Relaxed structures from a DFT study of an adatom of S on free-standing monolayer PdS2 (pentagonal)

They can include metastable forms and reference structures, such as a clean host or a free molecule. Learned potentials proposed many of the starting structures, and made any amorphous part.

A slab (Pd24S49, charge +2), relaxed in r2SCAN+rVV10:
73
Lattice="16.2222 11.0517 0 -16.2222 11.0517 0 0 0 17" pbc="T T F"
S -1.148 1.222 6.889
S -2.736 3.992 6.914
S -1.131 6.748 6.931
S 2.672 3.974 7.002
S -6.548 6.748 6.954
S 4.271 6.745 7.018
S 9.682 6.748 7.036
S -13.565 9.494 6.991
S -8.145 9.511 6.962
S -2.729 9.519 6.959
S 2.678 9.501 7.008
S 8.084 9.504 7.018
S 13.487 9.504 6.986
S -11.949 12.275 6.994
S -6.541 12.279 6.989
S -1.13 12.273 6.988
S 4.27 12.268 7.02
S 9.68 12.267 6.996
S -8.139 15.038 7.013
S -2.727 15.041 7.016
S 2.672 15.023 7.017
S 8.078 15.029 6.98
S -1.127 17.78 7.014
S 4.265 17.787 6.99
Pd -0.59 3.366 7.556
Pd -8.693 6.134 7.613
Pd -3.283 6.139 7.576
Pd 2.114 6.128 7.625
Pd -11.401 8.89 7.612
Pd -5.991 8.897 7.596
Pd -0.585 8.896 7.608
Pd -14.101 11.662 7.642
Pd -8.691 11.659 7.626
Pd -3.283 11.661 7.625
Pd 2.119 11.653 7.648
Pd 7.531 11.659 7.649
Pd 12.941 11.667 7.603
Pd -5.987 14.424 7.648
Pd 4.826 14.421 7.65
Pd 10.236 14.426 7.604
Pd 4.822 3.368 7.653
Pd 7.529 6.134 7.664
Pd 4.826 8.895 7.661
Pd 10.239 8.9 7.658
Pd -0.579 14.419 7.658
Pd -3.28 17.188 7.668
Pd 2.121 17.177 7.655
Pd -0.588 19.936 7.664
S -3.824 2.776 8.219
S -5.429 5.527 8.224
S -0.047 5.516 8.233
S -3.838 8.287 8.228
S 1.543 2.763 8.28
S 5.376 5.517 8.29
S -9.246 8.289 8.252
S 1.554 8.274 8.27
S 6.977 8.287 8.306
S -10.842 11.039 8.253
S -5.433 11.042 8.253
S -0.036 11.043 8.281
S 5.381 11.047 8.296
S 10.801 11.058 8.275
S -9.245 13.807 8.287
S -3.837 13.808 8.286
S 1.567 13.799 8.299
S 6.982 13.816 8.281
S -5.428 16.572 8.302
S -0.027 16.569 8.322
S 5.383 16.576 8.271
S 1.575 19.326 8.3
S -3.829 19.351 8.295
S -0.012 22.088 8.267
S -0.419 0.359 10.111

A slab (Pd24S49, charge +2), relaxed in r2SCAN+rVV10:
73
Lattice="16.2222 11.0517 0 -16.2222 11.0517 0 0 0 17" pbc="T T F"
S -6.552 6.763 6.81
S -8.143 9.528 6.848
S -6.525 12.305 6.904
S 8.058 15.016 6.856
S -2.681 3.977 7.039
S -2.683 9.521 6.979
S 9.685 12.25 6.982
S 2.656 15.034 7.023
S -8.136 15.067 7.039
S 4.234 17.817 6.964
S 9.681 6.762 7.104
S 8.074 9.485 7.089
S 4.252 12.246 7.053
S -1.105 12.295 7.055
S -2.701 15.082 7.091
S -1.064 6.731 7.203
S -13.602 9.538 7.15
S 2.662 9.462 7.212
S -11.974 12.285 7.21
S -1.11 17.854 7.24
S 13.563 9.56 7.343
S 4.178 6.692 7.378
Pd -8.694 6.135 7.472
Pd -5.994 8.909 7.485
Pd 10.205 14.432 7.539
S -1.043 1.294 7.623
Pd -3.283 6.144 7.603
Pd -11.397 8.903 7.627
Pd -8.661 11.662 7.573
Pd -3.272 11.67 7.61
Pd 7.53 11.658 7.644
Pd -5.977 14.436 7.635
Pd 4.819 14.423 7.611
S 2.601 3.901 7.699
Pd -0.567 14.442 7.735
Pd 2.131 17.185 7.728
Pd 7.536 6.145 7.766
Pd -0.585 8.918 7.767
Pd 4.813 8.879 7.846
Pd 10.234 8.911 7.752
Pd 2.118 11.653 7.754
Pd -3.272 17.211 7.796
Pd 4.867 3.363 7.878
Pd 12.958 11.694 7.904
Pd -0.538 19.97 7.997
S -5.468 5.55 8.112
S -9.224 8.281 8.135
Pd -14.022 11.624 8.112
Pd 2.064 6.104 8.169
S -3.867 8.294 8.18
S -5.44 11.05 8.172
S 6.982 13.835 8.203
S 5.401 16.588 8.188
S -3.901 2.833 8.287
Pd -0.8 3.482 8.347
S -10.757 11.015 8.327
S 5.396 11.065 8.345
S 10.761 11.086 8.345
S -9.178 13.789 8.318
S -3.841 13.805 8.287
S 6.989 8.296 8.424
S -0.046 11.084 8.388
S 1.588 13.821 8.352
S -5.434 16.565 8.359
S 0.007 16.567 8.444
S 5.439 5.501 8.54
S -3.869 19.342 8.475
S 1.641 19.319 8.488
S 1.524 8.328 8.553
S -0.185 5.672 8.786
S 0.039 22.068 8.822
S 2.247 2.55 9.328
S 0.533 3.094 10.19

A slab (Pd24S49, charge +1, net moment 1 μB), relaxed in r2SCAN+rVV10:
73
Lattice="16.2222 11.0517 0 -16.2222 11.0517 0 0 0 17" pbc="T T F"
S -2.716 3.999 6.891
S -1.13 6.767 6.911
S -2.731 9.528 6.944
S -1.127 1.223 6.982
S 2.681 3.989 6.978
S 9.688 6.748 7.009
S -6.539 6.751 7.011
S 4.278 6.756 6.971
S -13.544 9.517 7.043
S -8.135 9.519 7.027
S 2.684 9.526 6.96
S 8.093 9.515 6.984
S 13.491 9.503 7.019
S -11.948 12.277 7.017
S -6.54 12.276 7.014
S -1.134 12.294 6.982
S 4.277 12.29 6.986
S 9.697 12.276 6.995
S -8.131 15.043 7.01
S -2.729 15.046 7.012
S 2.677 15.052 7.023
S 8.084 15.051 7.016
S -1.133 17.81 7.036
S 4.274 17.81 7.042
Pd -0.582 3.389 7.596
Pd 4.828 3.383 7.641
Pd -3.274 6.142 7.564
Pd 2.123 6.148 7.597
Pd 7.533 6.144 7.64
Pd -5.979 8.905 7.639
Pd -0.58 8.913 7.584
Pd 4.83 8.91 7.614
Pd -3.28 11.673 7.629
Pd 2.125 11.672 7.62
Pd 7.538 11.666 7.625
Pd -8.686 6.145 7.677
Pd -11.392 8.909 7.682
Pd 10.235 8.903 7.652
Pd -14.101 11.674 7.659
Pd -8.689 11.671 7.667
Pd 12.949 11.66 7.66
Pd -5.983 14.429 7.655
Pd -0.579 14.436 7.656
Pd 4.828 14.434 7.655
Pd 10.238 14.439 7.658
Pd -3.285 17.194 7.67
Pd 2.123 17.199 7.68
Pd -0.581 19.962 7.679
S -0.037 5.547 8.217
S -3.818 8.291 8.242
S 1.566 8.298 8.232
S -0.032 0.022 8.301
S -3.851 2.757 8.262
S 1.559 2.783 8.268
S -5.405 5.543 8.293
S 5.378 5.539 8.271
S -9.239 8.298 8.316
S 6.976 8.299 8.269
S -10.839 11.065 8.314
S -5.42 11.052 8.291
S -0.026 11.057 8.256
S 5.385 11.059 8.266
S 10.786 11.052 8.299
S -9.245 13.827 8.297
S -3.833 13.819 8.304
S 1.568 13.814 8.294
S 6.978 13.813 8.282
S -5.434 16.579 8.307
S -0.027 16.584 8.323
S 5.385 16.582 8.319
S -3.841 19.345 8.322
S 1.565 19.35 8.328
S -3.433 3.129 10.109

A slab (Pd24S49), relaxed in r2SCAN+rVV10:
73
Lattice="16.2222 11.0517 0 -16.2222 11.0517 0 0 0 17" pbc="T T F"
S -2.722 3.997 6.901
S 2.676 3.991 6.914
S -1.135 6.757 6.886
S 4.275 6.756 6.907
S 9.684 6.759 6.931
S -13.543 9.519 6.939
S -8.131 9.509 6.939
S -2.73 9.518 6.893
S 2.685 9.521 6.9
S 8.092 9.52 6.946
S -11.952 12.279 6.918
S -6.541 12.277 6.905
S -1.132 12.285 6.889
S 4.282 12.284 6.923
S -8.135 15.046 6.906
S -2.727 15.05 6.906
S 2.686 15.047 6.921
S -1.134 17.815 6.943
S 4.28 17.806 6.943
S -1.134 1.222 6.96
S -6.537 6.744 6.983
S 13.489 9.514 6.982
S 9.696 12.283 6.998
S 8.092 15.044 6.999
Pd 2.124 6.149 7.549
Pd -0.579 8.91 7.534
Pd -3.279 11.672 7.542
Pd -0.579 3.386 7.574
Pd 4.827 3.381 7.557
Pd -8.689 6.145 7.63
Pd -3.277 6.144 7.56
Pd 7.532 6.144 7.564
Pd -11.393 8.909 7.584
Pd -5.98 8.906 7.583
Pd 4.828 8.907 7.563
Pd 10.234 8.903 7.614
Pd -14.097 11.673 7.584
Pd -8.689 11.669 7.562
Pd 2.127 11.671 7.55
Pd 7.534 11.667 7.605
Pd -5.986 14.43 7.552
Pd -0.578 14.434 7.552
Pd 4.827 14.434 7.59
Pd -3.284 17.193 7.581
Pd 2.127 17.196 7.578
Pd -0.578 19.962 7.609
Pd 12.948 11.66 7.654
Pd 10.237 14.441 7.672
S 1.571 2.779 8.222
S -0.028 5.544 8.193
S 5.381 5.533 8.204
S -9.247 8.305 8.246
S -3.822 8.301 8.207
S 1.568 8.301 8.189
S 6.972 8.292 8.224
S -10.837 11.066 8.217
S -5.424 11.064 8.203
S -0.025 11.06 8.183
S 5.379 11.056 8.223
S -9.245 13.823 8.199
S -3.836 13.821 8.194
S 1.568 13.82 8.204
S -5.434 16.576 8.217
S -0.021 16.58 8.221
S 1.575 19.347 8.236
S -0.016 0.013 8.256
S -3.852 2.756 8.268
S -5.411 5.554 8.297
S 10.785 11.046 8.294
S 6.964 13.815 8.265
S 5.374 16.587 8.252
S -3.841 19.333 8.265
S -3.418 3.135 10.114

A slab (Pd24S49), relaxed in r2SCAN+rVV10:
73
Lattice="16.2222 11.0517 0 -16.2222 11.0517 0 0 0 17" pbc="T T F"
S -6.549 6.76 6.837
S -8.139 9.527 6.873
S -6.521 12.304 6.933
S 8.061 15.019 6.874
S -2.692 3.975 7.04
S -2.694 9.52 6.992
S 9.687 12.248 7
S 2.658 15.034 7.023
S 4.239 17.812 6.973
S 9.683 6.763 7.117
S -13.597 9.531 7.131
S 8.08 9.489 7.101
S 4.253 12.245 7.052
S -1.112 12.295 7.054
S -8.126 15.07 7.051
S -2.709 15.08 7.086
S -1.076 6.738 7.195
S 2.662 9.464 7.202
S -11.963 12.28 7.187
S -1.12 17.857 7.21
S 13.552 9.561 7.313
S 4.177 6.695 7.365
Pd -8.693 6.136 7.504
Pd -5.994 8.908 7.52
S -1.052 1.304 7.585
Pd -3.288 6.146 7.62
Pd -11.395 8.901 7.636
Pd -8.658 11.661 7.598
Pd -3.274 11.671 7.635
Pd 4.819 14.421 7.623
Pd 10.205 14.431 7.562
S 2.602 3.899 7.66
Pd 7.531 11.659 7.666
Pd -5.974 14.438 7.664
Pd -0.572 14.442 7.732
Pd 2.128 17.186 7.721
Pd 7.537 6.146 7.78
Pd -0.591 8.921 7.774
Pd 4.812 8.879 7.846
Pd 10.236 8.912 7.772
Pd 2.116 11.654 7.751
Pd -3.275 17.213 7.798
Pd 4.869 3.363 7.859
Pd 12.956 11.694 7.911
Pd -0.545 19.973 7.973
Pd 2.061 6.101 8.145
Pd -14.021 11.621 8.074
S -5.467 5.547 8.155
S -9.225 8.282 8.171
S -3.868 8.295 8.227
S -5.437 11.048 8.215
S 6.982 13.836 8.232
S 5.401 16.583 8.215
S -3.904 2.837 8.327
S -10.76 11.016 8.336
S -9.181 13.792 8.333
S -3.837 13.809 8.318
Pd -0.815 3.483 8.353
S 6.987 8.297 8.441
S -0.046 11.086 8.396
S 5.393 11.063 8.36
S 10.763 11.085 8.379
S 1.582 13.821 8.353
S -5.431 16.569 8.389
S 0 16.574 8.434
S 5.433 5.497 8.535
S 1.522 8.325 8.546
S -3.861 19.347 8.49
S 1.63 19.319 8.47
S -0.185 5.674 8.775
S -16.184 11.025 8.79
S 2.262 2.538 9.29
S 0.548 3.085 10.163

A slab (Pd24S49), relaxed in r2SCAN+rVV10:
73
Lattice="16.2222 11.0517 0 -16.2222 11.0517 0 0 0 17" pbc="T T F"
S 4.278 6.738 6.99
S 9.69 6.751 7.007
S 2.683 9.531 6.978
S -6.553 12.249 6.975
S -1.128 12.295 6.981
S 4.295 12.301 7.036
S -8.145 15.029 6.963
S -2.715 15.079 6.997
S -8.131 9.463 7.136
S -2.725 9.503 7.095
S 8.1 9.53 7.137
S -11.982 12.253 7.149
S 2.697 15.071 7.076
S 2.659 3.974 7.18
S -13.57 9.52 7.243
S 4.28 17.814 7.184
S -1.139 17.885 7.199
S -1.139 6.729 7.277
S 8.185 15.017 7.34
S -6.494 6.688 7.369
S 13.464 9.618 7.497
S 9.731 12.255 7.546
Pd 7.536 6.128 7.636
Pd 4.822 8.896 7.642
Pd -3.273 11.682 7.641
Pd 2.135 11.686 7.638
Pd -5.993 14.414 7.597
Pd 4.835 3.369 7.708
Pd -0.561 8.92 7.733
Pd -8.686 11.648 7.696
Pd -0.58 14.445 7.661
Pd -3.286 17.195 7.749
S -1.278 1.274 7.796
Pd 2.161 6.169 7.761
Pd -11.397 8.907 7.836
Pd -5.98 8.905 7.824
Pd 4.832 14.436 7.763
Pd 2.124 17.197 7.798
Pd -8.673 6.122 7.92
Pd 10.202 8.842 7.862
Pd 7.522 11.648 7.872
Pd -14.099 11.668 7.934
S -2.684 4.01 8.003
Pd -0.591 19.983 8.021
Pd -3.243 6.215 8.079
Pd -0.483 3.427 8.203
S 5.396 5.53 8.294
S 1.613 8.347 8.335
S 6.947 8.259 8.335
S 5.34 11.036 8.344
S -5.425 11.095 8.311
S -0.013 11.09 8.288
S -9.223 13.817 8.294
S -3.841 13.831 8.254
S 1.566 13.821 8.319
S -5.455 16.544 8.29
S -10.817 11.068 8.431
Pd 10.183 14.369 8.376
S -0.03 16.568 8.401
S -9.246 8.294 8.474
S -3.823 8.397 8.501
Pd 12.806 11.588 8.535
S 6.938 13.799 8.514
S 5.371 16.571 8.476
S 1.579 19.322 8.539
S 1.689 2.787 8.616
S 0.081 5.623 8.593
S -3.89 19.264 8.566
S -5.422 5.577 8.797
S 10.625 10.868 8.847
S -16.183 11.033 8.792
S 11.792 13.348 9.78
S -2.999 3.712 10.037

A slab (Pd24S49), relaxed in HSE06:
73
Lattice="16.2796 11.0471 0 -16.2796 11.0471 0 0 0 17" pbc="T T F"
S -2.725 3.993 6.932
S 2.697 3.988 6.931
S 4.283 6.75 6.915
S 9.711 6.75 6.922
S -1.147 6.752 6.91
S -8.154 9.511 6.945
S -2.731 9.514 6.914
S 2.698 9.514 6.903
S 8.127 9.512 6.915
S -11.996 12.274 6.942
S -6.571 12.272 6.929
S -1.144 12.278 6.91
S 4.285 12.279 6.908
S 9.724 12.279 6.949
S -8.156 15.035 6.925
S -2.729 15.039 6.922
S 2.698 15.042 6.921
S -1.142 17.803 6.941
S 4.285 17.802 6.942
S -1.136 1.223 6.956
S -6.565 6.749 6.961
S -13.581 9.516 6.951
S 13.55 9.512 6.96
S 8.129 15.041 6.956
Pd 2.133 6.145 7.546
Pd 7.56 6.142 7.549
Pd -0.58 8.906 7.537
Pd 4.847 8.905 7.537
Pd -3.291 11.667 7.548
Pd 2.136 11.667 7.536
Pd 7.563 11.664 7.548
Pd -0.579 14.428 7.549
Pd -0.578 3.382 7.567
Pd 4.847 3.382 7.562
Pd -8.718 6.144 7.585
Pd -3.294 6.144 7.558
Pd -11.431 8.906 7.578
Pd -6.002 8.905 7.57
Pd 10.271 8.901 7.564
Pd -14.144 11.668 7.58
Pd -8.719 11.666 7.568
Pd 12.995 11.657 7.611
Pd -6.006 14.426 7.554
Pd 4.846 14.428 7.553
Pd 10.272 14.437 7.616
Pd -3.294 17.188 7.563
Pd 2.135 17.191 7.566
Pd -0.579 19.952 7.585
S -0.01 0.01 8.22
S -3.88 2.753 8.225
S 1.571 2.778 8.201
S -0.018 5.541 8.177
S 5.411 5.537 8.181
S -5.438 5.552 8.244
S -9.282 8.297 8.209
S -3.848 8.298 8.186
S 1.57 8.299 8.166
S 6.994 8.296 8.172
S 10.828 11.046 8.216
S -10.867 11.06 8.205
S -5.437 11.06 8.189
S -0.014 11.058 8.166
S 5.411 11.057 8.166
S -9.282 13.821 8.191
S -3.855 13.818 8.181
S 1.571 13.816 8.174
S 6.989 13.812 8.191
S -5.444 16.577 8.184
S -0.014 16.577 8.192
S 5.408 16.578 8.2
S -3.863 19.334 8.208
S 1.571 19.34 8.207
S -3.52 3.089 10.097

A slab (Pd24S49), relaxed in HSE06:
73
Lattice="16.2796 11.0471 0 -16.2796 11.0471 0 0 0 17" pbc="T T F"
S -6.579 6.758 6.852
S -8.161 9.521 6.885
S -6.55 12.297 6.941
S 8.096 15.014 6.882
S -2.697 9.516 7.015
S 9.711 12.244 7.006
S 2.672 15.03 7.036
S 4.248 17.806 6.988
S -2.701 3.977 7.063
S 9.71 6.761 7.115
S 8.115 9.486 7.1
S 4.258 12.241 7.062
S -1.123 12.29 7.072
S -8.147 15.063 7.054
S -2.711 15.075 7.094
S -1.091 6.739 7.226
S -13.635 9.531 7.151
S 2.674 9.461 7.221
S -12.006 12.271 7.219
S -1.131 17.853 7.222
S 13.601 9.558 7.331
S 4.185 6.696 7.374
Pd -8.724 6.134 7.498
Pd -6.015 8.906 7.517
S -1.076 1.307 7.61
Pd -3.303 6.147 7.625
Pd -11.434 8.898 7.635
Pd -8.686 11.657 7.593
Pd -3.285 11.668 7.633
Pd -5.994 14.434 7.649
Pd 4.834 14.417 7.615
Pd 10.239 14.427 7.556
S 2.636 3.898 7.681
Pd 2.122 11.652 7.75
Pd 7.555 11.656 7.651
Pd -0.575 14.439 7.727
Pd 2.134 17.182 7.718
Pd 7.564 6.146 7.763
Pd -0.593 8.92 7.783
Pd 4.829 8.878 7.837
Pd 10.269 8.909 7.757
Pd -3.288 17.208 7.788
Pd 4.895 3.363 7.858
Pd 12.994 11.692 7.913
Pd -0.55 19.969 7.973
S -5.482 5.545 8.138
Pd -14.066 11.617 8.082
Pd 2.071 6.105 8.151
S -9.263 8.28 8.15
S -3.891 8.297 8.214
S -5.448 11.047 8.192
S 6.997 13.832 8.202
S 5.427 16.577 8.19
S -3.929 2.837 8.311
S -10.784 11.009 8.325
S 5.418 11.061 8.331
S -9.213 13.791 8.31
S -3.858 13.81 8.29
S 1.578 13.819 8.332
Pd -0.821 3.492 8.367
S 7.006 8.297 8.408
S -0.038 11.086 8.383
S 10.801 11.081 8.353
S -5.445 16.566 8.355
S 0.004 16.572 8.41
S 5.46 5.501 8.506
S 1.523 8.323 8.537
S -3.886 19.341 8.466
S 1.623 19.315 8.452
S -0.173 5.675 8.773
S -16.24 11.028 8.776
S 2.273 2.549 9.273
S 0.567 3.107 10.148

A slab (Pd24S49, charge -1, net moment 1 μB), relaxed in r2SCAN+rVV10:
73
Lattice="16.2222 11.0517 0 -16.2222 11.0517 0 0 0 17" pbc="T T F"
S -1.131 1.245 6.918
S -2.712 4.01 6.881
S 2.673 3.999 6.916
S 9.689 6.749 6.9
S -1.124 6.761 6.893
S 4.273 6.761 6.916
S -13.545 9.521 6.935
S -2.723 9.517 6.907
S 2.675 9.532 6.928
S 8.095 9.528 6.943
S 13.5 9.505 6.925
S -11.948 12.285 6.926
S -6.533 12.271 6.914
S -1.124 12.282 6.917
S -8.13 15.044 6.912
S -2.717 15.035 6.9
S 2.671 15.055 6.943
S -1.123 17.806 6.921
S -6.529 6.745 6.981
S -8.13 9.515 6.964
S 4.274 12.29 6.959
S 9.705 12.278 6.981
S 8.087 15.055 7.008
S 4.278 17.813 6.97
Pd -5.98 14.428 7.55
Pd -0.571 3.394 7.56
Pd 4.828 3.391 7.56
Pd -3.266 6.149 7.556
Pd 7.531 6.145 7.552
Pd -8.693 6.151 7.633
Pd 2.119 6.153 7.562
Pd -11.395 8.919 7.599
Pd -5.978 8.906 7.595
Pd -0.576 8.91 7.557
Pd 4.826 8.913 7.57
Pd 10.244 8.898 7.574
Pd 12.963 11.647 7.628
Pd -14.098 11.679 7.57
Pd -8.686 11.675 7.577
Pd -3.272 11.667 7.559
Pd 2.12 11.681 7.588
Pd 7.531 11.68 7.603
Pd -0.575 14.432 7.572
Pd 4.821 14.443 7.613
Pd -3.273 17.182 7.557
Pd 2.121 17.205 7.596
Pd -0.575 19.958 7.572
Pd 10.239 14.443 7.667
S -0.022 0.015 8.205
S 1.569 2.779 8.218
S -0.029 5.548 8.21
S 5.379 5.544 8.209
S -3.815 8.297 8.217
S 1.569 8.302 8.219
S 6.975 8.293 8.202
S -10.842 11.076 8.231
S -5.422 11.066 8.215
S -0.028 11.059 8.221
S 5.373 11.061 8.246
S -9.244 13.83 8.2
S -3.827 13.818 8.197
S 1.569 13.831 8.244
S -5.431 16.583 8.192
S -0.026 16.585 8.226
S -3.824 19.328 8.208
S 1.573 19.359 8.244
S -3.842 2.749 8.271
S -5.403 5.557 8.285
S -9.249 8.311 8.257
S 10.782 11.043 8.264
S 6.961 13.825 8.261
S 5.372 16.599 8.277
S -3.385 3.146 10.119

A slab (Pd24S49, charge -1, net moment 1 μB), relaxed in r2SCAN+rVV10:
73
Lattice="16.2222 11.0517 0 -16.2222 11.0517 0 0 0 17" pbc="T T F"
S -1.155 12.294 6.712
S 2.704 15.037 6.738
S -2.748 9.502 6.821
S 4.314 12.257 6.825
S 2.718 9.473 6.896
S -2.756 15.094 6.883
S 4.27 17.834 6.868
S -6.522 6.746 6.974
S -1.114 6.715 7.035
S -8.163 9.532 6.966
S -6.592 12.311 6.966
S 8.132 15.025 6.963
S -1.14 17.861 7.017
S -13.607 9.528 7.139
S 8.105 9.509 7.138
S 4.26 6.686 7.242
S 9.652 6.762 7.153
S 9.735 12.269 7.161
S -8.202 15.06 7.196
S -2.637 3.927 7.372
S 13.551 9.585 7.383
Pd -3.286 11.672 7.44
Pd 2.141 11.66 7.403
Pd -0.591 14.429 7.411
Pd -0.602 8.929 7.499
S -12.078 12.308 7.539
Pd 4.832 14.425 7.463
Pd 2.138 17.152 7.514
Pd -8.69 6.134 7.557
Pd -5.997 8.921 7.568
Pd -3.279 6.137 7.7
Pd -11.413 8.888 7.652
Pd 4.831 8.896 7.693
Pd -8.706 11.666 7.714
Pd 7.539 11.681 7.684
Pd -6.005 14.438 7.662
Pd -3.284 17.205 7.68
S -0.955 1.239 7.81
S 2.58 3.949 7.756
Pd 10.242 8.904 7.825
Pd 10.246 14.443 7.773
Pd 2.1 6.207 7.935
Pd 7.511 6.159 7.869
S -0.033 11.103 8.018
S 1.576 13.807 8.001
Pd -0.556 19.905 7.956
Pd 12.985 11.697 8.107
S -3.82 13.809 8.147
S 5.369 16.571 8.134
Pd 4.798 3.385 8.161
S -9.243 8.265 8.24
S -3.836 8.333 8.175
S -5.413 11.074 8.177
S 5.358 11.084 8.218
S 6.955 13.845 8.233
S -0.006 16.529 8.161
S -5.446 5.579 8.343
S 1.545 8.409 8.265
Pd -0.574 3.484 8.396
S -5.416 16.561 8.363
S 1.631 19.219 8.381
S 6.962 8.337 8.451
S -10.777 10.971 8.476
S 10.776 11.056 8.511
Pd -14.035 11.395 8.477
S -9.218 13.784 8.517
S -3.848 19.307 8.487
S -3.884 2.816 8.62
S 5.386 5.574 8.624
S -0.103 5.761 8.59
S -0.02 21.911 9.009
S 1.471 3.463 9.557
S 2.195 1.771 10.288

A slab (Pd24S49, charge -1, net moment 1 μB), relaxed in r2SCAN+rVV10:
73
Lattice="16.2222 11.0517 0 -16.2222 11.0517 0 0 0 17" pbc="T T F"
S -6.546 12.241 6.936
S -8.138 15.026 6.914
S 4.271 6.733 6.964
S 9.703 6.749 6.958
S 2.675 9.541 6.984
S -1.125 12.296 6.979
S 4.299 12.3 7.035
S -2.714 15.084 6.967
S -8.124 9.455 7.135
S -2.729 9.502 7.112
S 8.122 9.535 7.136
S -11.992 12.249 7.149
S 2.688 15.081 7.078
S 2.646 3.974 7.206
S 4.284 17.815 7.207
S -1.137 17.895 7.208
S -1.13 6.734 7.311
S -13.577 9.522 7.273
S -6.48 6.684 7.404
S 8.194 15.017 7.382
S 13.463 9.62 7.533
Pd 7.543 6.125 7.584
Pd 4.822 8.892 7.618
Pd -3.272 11.688 7.631
Pd 2.132 11.695 7.639
S 9.76 12.241 7.568
Pd -5.989 14.411 7.552
Pd 4.834 3.369 7.691
Pd -8.679 11.645 7.667
Pd -0.584 14.449 7.653
Pd -3.285 17.194 7.736
Pd 2.157 6.169 7.773
Pd -11.399 8.91 7.848
Pd -5.977 8.907 7.84
Pd -0.564 8.927 7.755
Pd 4.826 14.435 7.772
Pd 2.116 17.201 7.808
S -1.301 1.283 7.878
Pd -8.67 6.119 7.941
Pd 10.218 8.829 7.863
Pd 7.536 11.648 7.876
S -2.698 4.02 8.039
Pd -14.106 11.674 7.962
Pd -0.592 19.986 8.049
Pd -3.244 6.235 8.127
S -9.214 13.818 8.246
S -3.838 13.838 8.229
S -5.459 16.539 8.245
Pd -0.489 3.434 8.259
S 5.403 5.534 8.252
S 6.952 8.25 8.291
S 1.612 8.354 8.338
S 5.342 11.034 8.328
S -5.426 11.104 8.291
S -0.016 11.102 8.298
S 1.559 13.831 8.315
S -10.81 11.076 8.419
Pd 10.188 14.372 8.413
S -0.038 16.571 8.407
S -9.243 8.299 8.476
S -3.819 8.415 8.542
S 6.936 13.795 8.517
S 5.371 16.577 8.498
S 1.685 2.789 8.645
S 0.081 5.643 8.635
Pd 12.801 11.566 8.615
S -3.88 19.246 8.591
S 1.577 19.321 8.565
S -5.407 5.576 8.829
S -16.184 11.031 8.832
S 10.608 10.848 8.878
S 11.81 13.332 9.868
S -2.997 3.714 10.086

A slab (Pd24S49, charge -1, net moment 1 μB), relaxed in r2SCAN+rVV10:
73
Lattice="16.2222 11.0517 0 -16.2222 11.0517 0 0 0 17" pbc="T T F"
S -6.543 6.753 6.788
S -8.146 9.523 6.791
S -6.524 12.308 6.842
S 8.058 15.015 6.841
S -2.683 9.511 6.947
S 4.234 17.812 6.906
S 4.254 12.24 7.025
S 9.689 12.245 7.015
S -1.097 12.288 6.988
S 2.658 15.026 6.969
S -8.137 15.078 6.991
S -2.701 15.082 7.031
S -2.684 3.967 7.081
S 9.682 6.771 7.077
S -13.603 9.533 7.103
S 8.074 9.497 7.104
S -11.993 12.302 7.136
S -1.056 6.723 7.184
S 2.662 9.455 7.19
S -1.109 17.857 7.168
S 13.559 9.569 7.346
Pd -8.702 6.14 7.441
S 4.174 6.694 7.358
Pd -5.998 8.91 7.447
Pd -8.668 11.669 7.505
S -1.035 1.291 7.601
Pd -3.283 6.141 7.602
Pd -11.401 8.901 7.568
Pd -3.269 11.667 7.559
Pd -5.979 14.439 7.586
Pd 4.817 14.422 7.58
Pd 10.201 14.435 7.56
S 2.59 3.9 7.654
Pd 7.526 6.147 7.742
Pd 2.118 11.649 7.718
Pd 7.52 11.672 7.658
Pd -0.569 14.435 7.677
Pd 2.133 17.178 7.672
Pd 4.861 3.369 7.827
Pd -0.59 8.913 7.75
Pd 4.812 8.878 7.839
Pd 10.231 8.912 7.764
Pd -3.275 17.207 7.752
Pd 12.954 11.699 7.942
Pd -0.537 19.961 7.971
S -5.473 5.561 8.129
Pd 2.062 6.105 8.146
S -9.22 8.288 8.104
S -5.441 11.055 8.122
Pd -14.024 11.615 8.066
S -3.875 8.304 8.171
S -10.766 11.019 8.246
S -3.842 13.804 8.233
S 6.979 13.85 8.212
S 5.396 16.587 8.151
S -3.916 2.844 8.347
S -0.049 11.088 8.348
S 5.386 11.064 8.344
S -9.184 13.787 8.263
S 1.587 13.818 8.307
S -5.435 16.566 8.331
Pd -0.811 3.464 8.389
S 6.988 8.295 8.436
S 10.749 11.084 8.396
S 0.002 16.568 8.381
S 1.65 19.305 8.443
S 5.433 5.493 8.518
S 1.525 8.328 8.547
S -3.867 19.332 8.471
S -0.175 5.667 8.771
S 0.044 22.068 8.797
S 2.266 2.535 9.308
S 0.568 3.076 10.212
